Relaxed structures from a DFT study of Al on Hf's site next to interstitial F in HfO2 (P21/c); on the O site with 3 Hf at 2.04 to 2.14 Å

They can include metastable forms, forms that only their symmetry keeps from distorting, and reference structures, such as a clean host or a free molecule. Many lattices were held, and may come from another functional. Learned potentials proposed many of the starting structures, and made any amorphous part.

A supercell with the defect (1 Al, 1 F, 47 Hf and 96 O atoms, charge -2), relaxed in r2SCAN:
145
Lattice="-4.2489 10.3633 -5.2169 4.2489 10.3633 5.2169 11.0918 -5.1816 -5.2374" pbc="T T T"
Al 7.766 5.443 -9.251
O 6.519 6.346 -8.093
O 6.575 3.704 -7.686
O 6.651 8.952 -7.726
F 9.088 7.003 -7.512
O 3.423 6.101 -7.063
O 8.495 11.262 -7.056
O 8.452 0.798 -7.011
Hf 5.185 4.961 -6.789
Hf 5.101 10.118 -6.758
Hf 9.896 5.072 -6.691
Hf 7.307 2.35 -6.32
Hf 2.189 7.549 -6.294
Hf 7.422 7.51 -6.274
O 9.133 3.25 -6.11
O 9.045 -1.735 -6.022
O 3.907 3.511 -6.033
O -1.262 8.731 -5.961
O 3.873 8.679 -6.01
O 8.099 5.574 -5.885
O 8.98 8.8 -5.89
O 10.825 -3.879 -5.459
O 5.7 6.506 -5.426
O 5.748 11.632 -5.355
O 10.857 11.671 -5.362
O 10.866 1.231 -5.345
O 5.74 1.251 -5.327
O 0.587 6.468 -5.322
O 10.808 6.507 -5.338
O 0.614 11.614 -5.349
O 6.193 3.902 -5.104
O 1.069 9.107 -5.085
O 6.219 9.133 -5.14
O -2.195 11.932 -4.618
O 8.047 1.717 -4.391
O 2.946 6.89 -4.434
O 2.943 12.069 -4.428
O 8.057 12.115 -4.414
Hf 9.79 2.766 -4.155
O 7.908 7.235 -4.151
Hf 4.691 7.976 -4.157
Hf 9.856 -2.442 -4.142
Hf 4.657 2.834 -4.133
Hf -0.559 8.117 -4.057
Hf 9.768 8.052 -4.076
Hf -0.573 13.09 -4.106
Hf 4.648 13.17 -4.144
Hf 9.803 13.197 -4.12
Hf 7.013 5.432 -3.864
Hf 6.895 0.199 -3.689
Hf 11.994 0.209 -3.721
Hf 1.727 5.439 -3.7
Hf 11.961 5.407 -3.731
Hf 1.758 10.572 -3.686
Hf 6.891 10.59 -3.718
Hf 11.988 10.585 -3.709
Hf 6.889 15.767 -3.691
O 8.609 -0.913 -3.429
O 3.428 4.296 -3.408
O 8.649 4.3 -3.447
O 3.471 9.457 -3.401
O 8.651 9.618 -3.393
O 3.455 14.671 -3.412
O 8.59 14.681 -3.431
O -1.868 9.663 -3.335
O 5.326 6.489 -2.782
O 5.318 11.703 -2.75
O 5.307 1.322 -2.736
O 10.427 1.304 -2.741
O 10.407 6.508 -2.722
O 0.15 6.556 -2.725
O 10.422 11.643 -2.743
O 0.288 11.7 -2.742
O 5.302 16.877 -2.721
O 5.775 -1.34 -2.488
O 5.776 3.837 -2.505
O 10.926 3.833 -2.498
O 0.658 3.87 -2.526
O 5.812 9.026 -2.521
O 10.917 9.013 -2.483
O 0.562 9.074 -2.493
O 0.651 14.224 -2.469
O 5.78 14.23 -2.506
O 2.537 0.902 -1.917
O 7.622 0.863 -1.809
O 7.625 5.99 -1.828
O 2.484 6.092 -1.823
O 12.723 6.058 -1.841
O 2.546 11.25 -1.805
O 7.61 11.242 -1.794
O 2.496 16.463 -1.808
Hf 4.224 -0.204 -1.538
Hf -0.894 4.954 -1.514
Hf 4.214 4.958 -1.55
Hf 9.347 4.952 -1.53
Hf 4.236 10.136 -1.544
Hf 9.337 10.165 -1.509
Hf -0.886 15.347 -1.502
Hf 4.209 15.35 -1.524
Hf 1.329 2.363 -1.166
Hf 6.461 7.507 -1.154
Hf 6.422 2.374 -1.096
Hf 11.571 2.38 -1.092
Hf 1.27 7.606 -1.111
Hf 11.573 7.552 -1.079
Hf 1.311 12.724 -1.107
Hf 6.458 12.766 -1.107
Hf 1.318 17.955 -1.088
O 3.018 3.477 -0.797
O 8.157 3.452 -0.817
O 13.295 3.474 -0.816
O 8.168 8.616 -0.836
O 3.014 8.662 -0.815
O 3.026 13.845 -0.817
O 4.869 6.433 -0.151
O 4.882 11.631 -0.15
O 10.004 6.431 -0.111
O 0.267 3.915 0.111
O 5.317 3.896 0.131
O 10.472 3.928 0.108
O 0.208 9.145 0.124
O 5.352 9.093 0.081
O 10.472 9.091 0.123
O 0.26 14.324 0.129
O 5.346 14.31 0.095
O 0.253 19.588 0.149
O 2.056 6.909 0.788
O 7.185 6.863 0.764
O 12.347 6.877 0.789
O 2.067 12.077 0.787
O 7.198 12.08 0.763
O 2.037 17.318 0.844
Hf 3.774 7.994 1.06
Hf 8.892 7.969 1.07
Hf 3.782 13.18 1.053
Hf 5.973 5.378 1.504
Hf 6.013 10.583 1.466
O 2.599 4.305 1.821
O 2.599 9.495 1.786
O 7.708 9.451 1.791
O 2.609 14.674 1.797
O 4.447 11.696 2.428
O 4.432 6.528 2.472
O 4.92 9.038 2.712
Hf 3.348 10.161 3.679
